Relaxed structures from a DFT study of Se on As's site at the coherent twin boundary on (111) in GaAs (F-43m); a rotation twin

They can include metastable forms, forms that only their symmetry keeps from distorting, and reference structures, such as a clean host or a free molecule. Many lattices were held, and may come from another functional. Learned potentials proposed many of the starting structures, and made any amorphous part.

A periodic cell with the fault and a point defect at one site (119 As, 120 Ga and 1 Se atoms, charge +1), relaxed in r2SCAN:
240
Lattice="12.0318 -6.9465 0 0 13.8931 0 0 0 32.7749" pbc="T T T"
As 6.015 -3.473 2.44
As 10.012 -3.472 2.433
Se 0 0 2.444
As 4.019 0.012 2.433
As 8.022 0 2.439
As 2.02 3.474 2.433
As 6.017 3.474 2.44
As 10.033 3.46 2.433
As 0 6.945 2.44
As 4.011 6.946 2.439
As 8.014 6.958 2.433
As 2 10.407 2.433
Ga 8.014 -4.626 3.278
Ga 2.095 -1.209 3.301
Ga 6.023 -1.162 3.271
Ga 10.028 -1.15 3.271
Ga 4.02 2.32 3.278
Ga 8.016 2.313 3.271
Ga 0.001 2.419 3.301
Ga 9.939 5.738 3.301
Ga 2.006 5.796 3.271
Ga 6.011 5.785 3.271
Ga 0.001 9.253 3.278
Ga 4.018 9.259 3.271
As 8.017 -4.626 5.723
As 2 -1.152 5.732
As 6.017 -1.154 5.719
As 10.026 -1.157 5.719
As 0.001 2.309 5.732
As 4.018 2.321 5.723
As 8.024 2.316 5.719
As 2.008 5.789 5.719
As 6.017 5.792 5.719
As 10.035 5.795 5.732
As 0.001 9.257 5.723
As 4.01 9.262 5.719
Ga 4.02 -2.318 6.548
Ga 0.001 4.642 6.548
Ga 8.015 4.629 6.548
Ga 10.015 -5.779 6.554
Ga 8.021 -2.31 6.552
Ga 2.02 1.167 6.554
Ga 6.021 1.159 6.552
Ga 10.026 1.157 6.552
Ga 4.014 4.636 6.552
Ga 2.009 8.103 6.552
Ga 6.014 8.106 6.552
Ga 0.002 11.564 6.554
As 10.027 -5.786 9.014
As 4.011 -2.312 9.01
As 8.022 -2.312 9.013
As 2.007 1.161 9.014
As 6.018 1.161 9.013
As 10.028 1.16 9.013
As 0.001 4.633 9.01
As 4.012 4.634 9.013
As 8.024 4.634 9.01
As 2.007 8.106 9.013
As 6.017 8.107 9.013
As 0.001 11.58 9.014
Ga 8.02 -4.627 9.836
Ga 2.007 -1.156 9.835
Ga 6.017 -1.155 9.835
Ga 10.027 -1.156 9.835
Ga 0.001 2.319 9.835
Ga 4.014 2.319 9.836
Ga 8.023 2.318 9.835
Ga 2.006 5.791 9.835
Ga 6.017 5.792 9.835
Ga 10.027 5.791 9.836
Ga 0.001 9.262 9.836
Ga 4.011 9.265 9.835
As 8.023 -4.628 12.284
As 2.007 -1.155 12.284
As 6.017 -1.155 12.284
As 10.028 -1.155 12.284
As 0.002 2.318 12.284
As 4.012 2.318 12.285
As 8.022 2.319 12.284
As 2.006 5.792 12.284
As 6.018 5.791 12.284
As 10.028 5.792 12.284
As 0.001 9.265 12.285
As 4.012 9.266 12.284
Ga 6.017 -3.471 13.103
Ga 10.027 -3.47 13.102
Ga 0.001 0.002 13.103
Ga 4.012 0.003 13.102
Ga 8.022 0.003 13.101
Ga 2.007 3.476 13.102
Ga 6.017 3.476 13.103
Ga 10.027 3.476 13.102
Ga 0.001 6.949 13.103
Ga 4.012 6.949 13.101
Ga 8.022 6.949 13.102
Ga 2.007 10.422 13.102
As 6.017 -3.471 15.556
As 10.028 -3.471 15.555
As 0.001 0.002 15.555
As 4.012 0.002 15.555
As 8.022 0.002 15.554
As 2.006 3.475 15.555
As 6.017 3.475 15.556
As 10.027 3.475 15.555
As 0.001 6.949 15.556
As 4.012 6.949 15.554
As 8.022 6.949 15.555
As 2.006 10.422 15.555
Ga 10.027 -5.787 16.372
Ga 4.011 -2.314 16.372
Ga 8.022 -2.314 16.372
Ga 2.006 1.159 16.372
Ga 6.017 1.159 16.372
Ga 10.027 1.159 16.372
Ga 0.001 4.633 16.373
Ga 4.011 4.633 16.372
Ga 8.022 4.633 16.372
Ga 2.006 8.106 16.372
Ga 6.016 8.106 16.372
Ga 0.001 11.579 16.372
As 10.027 -5.788 18.827
As 4.011 -2.315 18.827
As 8.022 -2.315 18.827
As 2.006 1.159 18.827
As 6.016 1.158 18.827
As 10.027 1.159 18.827
As 0 4.632 18.827
As 4.011 4.632 18.827
As 8.021 4.632 18.827
As 2.006 8.105 18.827
As 6.016 8.105 18.827
As 0 11.578 18.827
Ga 8.021 -4.631 19.642
Ga 2.005 -1.157 19.642
Ga 6.016 -1.158 19.642
Ga 10.027 -1.157 19.642
Ga 0 2.316 19.642
Ga 4.011 2.316 19.642
Ga 8.021 2.316 19.642
Ga 2.005 5.789 19.642
Ga 6.016 5.789 19.643
Ga 10.026 5.789 19.642
Ga 0 9.262 19.642
Ga 4.011 9.263 19.642
As 8.021 -4.632 22.098
As 2.005 -1.159 22.098
As 6.015 -1.159 22.098
As 10.026 -1.159 22.098
As 0 2.315 22.098
As 4.01 2.315 22.098
As 8.021 2.315 22.098
As 2.005 5.788 22.098
As 6.016 5.788 22.098
As 10.026 5.788 22.098
As 0 9.261 22.098
As 4.011 9.261 22.098
Ga 10.026 -3.475 22.917
Ga 4.01 -0.001 22.917
Ga 8.02 -0.001 22.917
Ga 2.004 3.472 22.917
Ga 6.015 3.472 22.918
Ga 10.026 3.472 22.917
Ga -0.001 6.946 22.918
Ga 4.01 6.945 22.917
Ga 8.02 6.945 22.917
Ga 2.005 10.418 22.917
Ga 6.016 10.418 22.918
Ga -0.001 13.892 22.916
As 10.026 -3.475 25.39
As 4.01 -0.002 25.39
As 8.021 -0.002 25.389
As 2.005 3.472 25.39
As 6.014 3.471 25.391
As 10.026 3.471 25.39
As 0 6.946 25.39
As 4.01 6.945 25.389
As 8.02 6.944 25.39
As 2.005 10.418 25.39
As 6.017 10.417 25.39
As 0 13.891 25.389
Ga 6.017 -1.16 26.204
Ga 10.026 -1.159 26.204
Ga 0 2.314 26.202
Ga 4.009 2.313 26.206
Ga 8.02 2.313 26.204
Ga 2.005 5.788 26.204
Ga 6.015 5.787 26.204
Ga 10.027 5.787 26.203
Ga 0 9.262 26.206
Ga 4.011 9.26 26.204
Ga 8.022 9.26 26.206
Ga 2.005 12.734 26.203
As 6.017 -1.161 28.662
As 10.025 -1.159 28.662
As -0.001 2.315 28.663
As 4.009 2.313 28.666
As 8.019 2.311 28.663
As 2.005 5.788 28.662
As 6.013 5.786 28.662
As 10.024 5.785 28.663
As -0.001 9.26 28.666
As 4.011 9.258 28.663
As 8.021 9.259 28.666
As 2.006 12.732 28.663
Ga 8.022 -2.318 29.477
Ga 2.003 1.154 29.469
Ga 6.015 1.154 29.477
Ga 10.025 1.156 29.477
Ga 0 4.633 29.472
Ga 4.009 4.629 29.477
Ga 8.017 4.627 29.472
Ga 2.006 8.103 29.477
Ga 6.016 8.1 29.477
Ga 10.028 8.101 29.469
Ga 0 11.578 29.469
Ga 4.014 11.573 29.472
As 8.02 -2.316 31.938
As 2.019 1.164 31.942
As 6.017 1.156 31.938
As 10.025 1.155 31.938
As 0 4.637 31.933
As 4.011 4.63 31.937
As 8.014 4.625 31.933
As 2.006 8.101 31.938
As 6.014 8.102 31.938
As 10.012 8.111 31.942
As 0 11.559 31.942
As 4.017 11.572 31.933
Ga 10.031 -3.461 32.749
Ga 4.02 -0.012 32.749
Ga 2.001 3.485 32.749
Ga 10.013 3.468 32.749
Ga 8.012 6.935 32.749
Ga 2.019 10.415 32.749
Ga 0 13.891 32.651
Ga 8.021 -0.002 32.757
Ga 6.011 3.469 32.758
Ga 4.011 6.945 32.757
Ga 0 6.951 32.759
Ga 6.021 10.415 32.758

A periodic cell with the fault and a point defect at one site (119 As, 120 Ga and 1 Se atoms, charge +1), relaxed in r2SCAN:
240
Lattice="12.0318 -6.9465 0 0 13.8931 0 0 0 32.7749" pbc="T T T"
As 10.023 -3.475 2.438
As 4.008 -0.001 2.438
As 8.018 -0.002 2.439
As 12.029 -0.001 2.438
As 2.003 3.472 2.438
As 6.013 3.472 2.438
As 10.023 3.472 2.438
As 4.008 6.945 2.439
As 8.018 6.945 2.438
As 12.029 6.945 2.438
As 2.002 10.418 2.438
As 6.013 10.418 2.438
Ga 12.029 -4.632 3.251
Ga 6.013 -1.159 3.252
Ga 10.025 -1.159 3.252
Ga 4.008 2.314 3.252
Ga 8.018 2.315 3.252
Ga 12.029 2.314 3.252
Ga 2.002 5.787 3.252
Ga 6.013 5.787 3.252
Ga 10.024 5.788 3.251
Ga 4.008 9.261 3.252
Ga 8.019 9.261 3.252
Ga 2.003 12.734 3.251
As 12.028 -4.632 5.709
As 6.012 -1.159 5.71
As 10.023 -1.159 5.71
As 4.007 2.315 5.709
As 8.018 2.315 5.71
As 12.028 2.314 5.709
As 2.001 5.788 5.71
As 6.013 5.788 5.71
As 10.023 5.788 5.708
As 4.007 9.262 5.71
As 8.017 9.261 5.71
As 2.002 12.735 5.709
Ga 8.018 -2.316 6.527
Ga 12.029 -2.317 6.529
Ga 2.002 1.157 6.526
Ga 6.013 1.157 6.527
Ga 10.023 1.157 6.527
Ga 4.007 4.631 6.527
Ga 8.019 4.631 6.528
Ga 12.028 4.631 6.526
Ga 2.002 8.103 6.527
Ga 6.012 8.104 6.527
Ga 10.024 8.103 6.526
Ga 4.006 11.578 6.529
As 8.016 -2.315 9.001
As 12.028 -2.316 9.004
As 2.004 1.159 9.001
As 6.014 1.158 9.001
As 10.022 1.156 9.001
As 4.008 4.632 9.001
As 8.018 4.631 9.005
As 12.028 4.628 9.001
As 2.002 8.103 9.001
As 6.011 8.105 9.001
As 10.02 8.105 9.001
As 4.006 11.578 9.005
Ga 12.028 -4.634 9.81
Ga 6.012 -1.157 9.818
Ga 10.021 -1.159 9.818
Ga 4.01 2.317 9.813
Ga 8.019 2.314 9.818
Ga 12.028 2.311 9.813
Ga 2.002 5.788 9.817
Ga 6.012 5.79 9.817
Ga 10.025 5.79 9.81
Ga 4.005 9.261 9.818
Ga 8.014 9.264 9.814
Ga 1.999 12.737 9.811
As 8.012 -4.626 12.273
As 12.03 -4.613 12.281
As 2.019 -1.165 12.281
As 6.016 -1.156 12.277
As 10.024 -1.156 12.277
As 4.017 2.321 12.273
As 8.019 2.315 12.276
As 12.03 2.308 12.273
As 2.005 5.791 12.277
As 6.013 5.79 12.276
As 10.009 5.781 12.281
As 4.009 9.262 12.277
Ga 12.029 -6.946 12.988
Ga 6.008 -3.469 13.097
Ga 10.011 -3.469 13.087
Ga 4.019 0.011 13.088
Ga 8.019 0.001 13.095
Ga 12.03 -0.006 13.097
Ga 2.017 3.477 13.087
Ga 6.02 3.478 13.097
Ga 10.029 3.46 13.088
Ga 4.009 6.948 13.096
Ga 8.009 6.958 13.088
Ga 1.999 10.407 13.088
As 10.034 -3.459 15.546
As 4.02 -0.01 15.546
As 2 3.488 15.546
As 10.013 3.474 15.546
As 8.015 6.937 15.547
As 2.021 10.42 15.546
As 6.017 -3.472 15.554
Se 0.001 0.002 15.556
As 8.022 0.001 15.553
As 6.017 3.475 15.554
As 0.001 6.949 15.554
As 4.011 6.948 15.553
Ga 9.94 -5.736 16.414
Ga 4.019 -2.318 16.392
Ga 8.015 -2.312 16.385
Ga 2.094 1.21 16.414
Ga 6.022 1.164 16.385
Ga 10.028 1.152 16.384
Ga 0.001 4.642 16.392
Ga 4.018 4.635 16.385
Ga 8.014 4.628 16.392
Ga 2.005 8.098 16.385
Ga 6.011 8.11 16.384
Ga 0.001 11.476 16.415
As 10.037 -5.791 18.848
As 4.02 -2.317 18.839
As 8.026 -2.312 18.834
As 2.001 1.155 18.847
As 6.02 1.158 18.834
As 10.028 1.159 18.834
As 0.003 4.639 18.838
As 4.013 4.634 18.834
As 8.018 4.629 18.838
As 2.011 8.106 18.834
As 6.019 8.104 18.834
As 0.003 11.587 18.848
Ga 8.017 -4.625 19.657
Ga 2.021 -1.164 19.663
Ga 6.022 -1.155 19.661
Ga 10.027 -1.154 19.661
Ga 0.003 2.332 19.664
Ga 4.021 2.321 19.657
Ga 8.024 2.314 19.661
Ga 2.011 5.792 19.661
Ga 6.016 5.791 19.66
Ga 10.016 5.783 19.663
Ga 0.003 9.255 19.657
Ga 4.015 9.26 19.661
As 8.027 -4.631 22.105
As 2.01 -1.157 22.109
As 6.022 -1.157 22.107
As 10.031 -1.156 22.108
As 0.005 2.317 22.109
As 4.014 2.316 22.105
As 8.025 2.315 22.107
As 2.01 5.791 22.108
As 6.019 5.79 22.107
As 10.031 5.79 22.109
As 0.005 9.265 22.105
As 4.016 9.262 22.108
Ga 6.02 -3.473 22.932
Ga 10.03 -3.471 22.933
Ga 0.004 0.001 22.933
Ga 4.017 0 22.933
Ga 8.025 0.001 22.935
Ga 2.01 3.476 22.933
Ga 6.02 3.474 22.932
Ga 10.029 3.473 22.933
Ga 0.004 6.948 22.932
Ga 4.015 6.947 22.935
Ga 8.023 6.947 22.933
Ga 2.01 10.419 22.933
As 6.021 -3.474 25.396
As 10.03 -3.473 25.397
As 0.004 0 25.397
As 4.015 0 25.397
As 8.025 0 25.398
As 2.01 3.473 25.397
As 6.019 3.473 25.396
As 10.031 3.473 25.397
As 0.004 6.947 25.396
As 4.015 6.947 25.398
As 8.025 6.947 25.397
As 2.009 10.42 25.397
Ga 8.026 -4.631 26.218
Ga 2.01 -1.158 26.218
Ga 6.02 -1.158 26.218
Ga 10.031 -1.157 26.218
Ga 0.004 2.316 26.218
Ga 4.015 2.316 26.219
Ga 8.025 2.316 26.218
Ga 2.009 5.789 26.218
Ga 6.02 5.789 26.218
Ga 10.031 5.789 26.218
Ga 0.004 9.262 26.218
Ga 4.015 9.262 26.218
As 8.023 -4.632 28.669
As 2.007 -1.159 28.669
As 6.017 -1.159 28.669
As 10.028 -1.159 28.669
As 0.002 2.315 28.669
As 4.012 2.314 28.669
As 8.023 2.315 28.669
As 2.007 5.788 28.669
As 6.018 5.788 28.669
As 10.028 5.788 28.669
As 0.002 9.261 28.669
As 4.012 9.261 28.669
Ga 10.029 -5.79 29.486
Ga 4.013 -2.316 29.486
Ga 8.023 -2.316 29.486
Ga 2.007 1.157 29.486
Ga 6.018 1.157 29.486
Ga 10.028 1.157 29.486
Ga 0.002 4.63 29.486
Ga 4.013 4.63 29.486
Ga 8.023 4.63 29.486
Ga 2.007 8.104 29.486
Ga 6.018 8.103 29.486
Ga 0.002 11.577 29.486
As 8.02 -2.317 31.94
As 2.004 1.156 31.941
As 6.015 1.156 31.94
As 10.025 1.156 31.941
As -0.001 4.63 31.94
As 4.01 4.63 31.941
As 8.02 4.63 31.941
As 2.004 8.103 31.94
As 6.015 8.103 31.94
As 10.025 8.103 31.94
As -0.001 11.576 31.941
As 4.01 11.576 31.941
Ga 10.026 -3.475 32.756
Ga 4.01 -0.001 32.756
Ga 8.021 -0.001 32.757
Ga 2.005 3.472 32.756
Ga 6.015 3.472 32.756
Ga 10.026 3.472 32.756
Ga -0.001 6.945 32.756
Ga 4.01 6.945 32.757
Ga 8.02 6.945 32.756
Ga 2.005 10.419 32.756
Ga 6.015 10.418 32.756
Ga -0.001 13.892 32.756
